Relaxed point defects in AgIn2AsSe2 (I-4m2)

Each is one defect in a periodic cell, named by the atoms that it adds and removes. Nearby atoms may have rearranged, and its site needn't be the most stable one. Unless it was free, the lattice is the bulk crystal's, which may come from another functional.

One Ag vacancy (Ag24As25In50Se50, charge -1), relaxed in r2SCAN+rVV10:
149
Lattice="-10.6186 -10.6186 -9.246 -10.6186 10.6186 -9.246 10.6186 -10.6186 -9.246" pbc="T T T"
In -8.514 -12.692 -24.719
In -8.513 -8.553 -24.716
As -6.398 -12.739 -23.151
As -6.397 -8.503 -23.151
As -10.621 -8.491 -23.139
In -6.387 -10.621 -21.61
In -10.625 -6.382 -21.604
In -6.385 -6.385 -21.607
Se -8.502 -10.601 -20.057
Se -4.265 -10.608 -20.056
Se -12.743 -6.359 -20.052
Se -8.501 -6.359 -20.055
Se -4.268 -14.863 -20.049
Se -4.266 -6.358 -20.049
Se -16.995 -2.081 -20.024
Se -12.744 -2.118 -20.038
Se -8.502 -2.113 -20.042
Se -4.249 -2.076 -20.018
Ag -4.214 -16.999 -18.488
Ag -8.477 -12.716 -18.492
Ag -4.236 -12.733 -18.501
Ag -12.717 -8.474 -18.489
Ag -8.476 -8.475 -18.491
Ag -4.231 -8.478 -18.494
Ag -17.012 -4.215 -18.493
Ag -12.737 -4.237 -18.48
Ag -8.475 -4.232 -18.492
Ag -4.212 -4.213 -18.491
Ag -17.141 0.013 -18.358
Ag -4.1 0.018 -18.345
Se -2.076 -16.997 -16.961
Se -2.076 -4.246 -16.963
Se -19.363 -0.003 -17.036
Se -14.886 -0.006 -16.962
Se -6.351 -0.005 -16.953
Se -1.874 -0.004 -17.034
Se -6.359 -12.744 -16.931
Se -2.115 -12.745 -16.944
Se -10.601 -8.503 -16.924
Se -6.357 -8.501 -16.928
Se -2.11 -8.501 -16.942
Se -14.868 -4.269 -16.935
Se -10.607 -4.267 -16.928
Se -6.359 -4.266 -16.932
Se -10.615 -0.007 -16.932
In -2.112 -2.072 -15.469
In -2.111 2.063 -15.467
In -2.124 -14.886 -15.418
In 2.123 -14.882 -15.413
In -6.38 -10.625 -15.381
In -2.127 -10.625 -15.399
In 2.129 -10.624 -15.393
In -10.62 -6.387 -15.373
In -6.384 -6.386 -15.376
In -2.125 -6.359 -15.421
In 2.123 -6.362 -15.418
In -14.876 -2.129 -15.412
In -10.623 -2.139 -15.395
In -6.369 -2.131 -15.406
In -14.873 2.116 -15.412
In -10.621 2.123 -15.396
In -6.368 2.117 -15.405
As -4.242 -14.863 -13.869
As -0.002 -14.864 -13.876
As 4.243 -14.861 -13.868
As -4.245 -10.621 -13.861
As -0.001 -10.619 -13.868
As 4.246 -10.621 -13.857
As -4.241 -6.376 -13.869
As -0.002 -6.371 -13.88
As 4.24 -6.378 -13.869
As -12.754 -2.135 -13.87
As -8.495 -2.133 -13.867
As -4.227 -2.119 -13.901
As -0.002 -2.127 -13.895
As -12.751 2.125 -13.871
As -8.493 2.126 -13.867
As -4.226 2.115 -13.901
As -8.489 -10.621 -13.845
As -12.739 -6.402 -13.83
As -8.502 -6.401 -13.83
In -4.242 -4.237 -12.357
In -0.007 -4.236 -12.359
In 4.232 -4.237 -12.36
In -4.246 -0.002 -12.358
In -0.006 -0.001 -12.371
In -4.243 4.235 -12.359
In -4.264 -12.744 -12.322
In -0.008 -12.746 -12.339
In 4.258 -12.745 -12.318
In -12.691 -8.517 -12.262
In -8.552 -8.517 -12.265
In -4.262 -8.496 -12.326
In -0.006 -8.488 -12.344
In 4.255 -8.496 -12.322
In -12.75 -4.258 -12.329
In -8.503 -4.257 -12.329
In -12.756 -0.005 -12.346
In -8.496 -0.004 -12.342
In -12.75 4.249 -12.332
In -8.502 4.251 -12.331
Se -6.373 -8.52 -10.776
Se -2.124 -8.476 -10.796
Se 2.115 -8.476 -10.796
Se 6.368 -8.523 -10.773
Se -10.625 -4.262 -10.779
Se -6.361 -4.242 -10.804
Se -2.124 -4.229 -10.805
Se 2.115 -4.225 -10.809
Se -10.626 0.007 -10.805
Se -6.366 0.011 -10.806
Se -2.124 0.018 -10.81
Se -10.625 4.275 -10.783
Se -6.362 4.261 -10.804
Se -10.621 -8.753 -10.698
Se -10.622 8.766 -10.703
Ag -10.607 -6.516 -9.4
Ag -10.613 6.535 -9.406
Ag 2.143 -6.342 -9.25
Ag -2.117 -10.6 -9.246
Ag 2.131 -10.599 -9.249
Ag -6.387 -6.377 -9.244
Ag -2.113 -6.346 -9.241
Ag -10.6 -2.114 -9.248
Ag -6.349 -2.114 -9.249
Ag -2.1 -2.099 -9.247
Ag -10.597 2.137 -9.248
Ag -6.348 2.142 -9.245
Se -8.53 -6.375 -7.715
Se -4.243 -6.36 -7.688
Se 0.014 -6.364 -7.684
Se 4.259 -6.362 -7.686
Se -8.478 -2.124 -7.694
Se -4.229 -2.124 -7.687
Se 0.015 -2.124 -7.679
Se -8.477 2.116 -7.694
Se -4.229 2.115 -7.684
Se -8.536 6.37 -7.72
In -4.236 -4.242 -6.134
In -0.002 -4.245 -6.131
In 4.236 -4.243 -6.132
In -4.239 -0.007 -6.135
In -0.001 -0.006 -6.119
In -4.236 4.23 -6.132
As -2.119 -4.225 -4.586
As 2.116 -4.225 -4.588
As -2.131 -0.002 -4.597
In -2.074 -2.108 -3.02
In 2.063 -2.109 -3.024
